Relaxed crystal structures

Nd2O2Te (I4/mmm), relaxed in PBE:
{"group": "I4/mmm", "cell": {"a": 4.076, "c": 13.011}, "sites": [["Nd", "4e", 0, 0, 0.3399], ["O", "4d", 0, 0.5, 0.25], ["Te", "2a", 0, 0, 0]]}

PbTeO3 (P41), relaxed in PBE:
{"group": "P4_1", "cell": {"a": 5.452, "c": 12.65}, "sites": [["Pb", "4a", 0.7631, 0.7449, 0], ["Te", "4a", 0.2682, 0.2606, 1.0146], ["O", "4a", 0.405, 0.4836, 0.1145], ["O", "4a", 0.123, 0.0246, 0.1065], ["O", "4a", 0.5732, 0.1133, 0.9798]]}

Nd4O5Te (I-4), relaxed in PBE:
{"group": "I-4", "cell": {"a": 9.75, "c": 4.024}, "sites": [["Nd", "8g", 0.2836, 0.0907, 0.9503], ["O", "8g", 0.1501, 0.2984, 0.9349], ["O", "2c", 0, 0.5, 0.25], ["Te", "2b", 0, 0, 0.5]]}

Pb5O4Te (P21/m), relaxed in PBE:
{"group": "P2_1/m", "cell": {"a": 15.383, "b": 5.905, "c": 7.563, "beta": 132.09}, "sites": [["Pb", "2e", 0.0749, 0.25, 0.2109], ["Pb", "2e", 0.1065, 0.25, 0.7719], ["Pb", "2e", 0.7501, 0.25, 0.8065], ["Pb", "2e", 0.4275, 0.25, 0.1775], ["Pb", "2e", 0.6907, 0.25, 0.2037], ["Te", "2e", 0.4238, 0.25, 0.7465], ["O", "4f", 0.0896, 0.0011, -0.0116], ["O", "4f", 0.2706, 0.0009, -0.0284]]}

Pb3O2Te (P21/m), relaxed in PBE:
{"group": "P2_1/m", "cell": {"a": 7.685, "b": 5.989, "c": 7.102, "beta": 79.57}, "sites": [["Pb", "2e", 0.9235, 0.25, 0.8654], ["Pb", "2e", 0.3937, 0.25, 0.8747], ["Pb", "2e", 0.7489, 0.25, 0.3834], ["Te", "2e", 0.3572, 0.25, 0.3317], ["O", "4f", 0.1678, -0.0006, 0.871]]}

Dy2O2Te (P-3m1), relaxed in PBE:
{"group": "P-3m1", "cell": {"a": 3.912, "c": 7.231}, "sites": [["Dy", "2d", "1/3", "2/3", 0.3053], ["O", "2d", "1/3", "2/3", 0.6192], ["Te", "1a", 0, 0, 0]]}
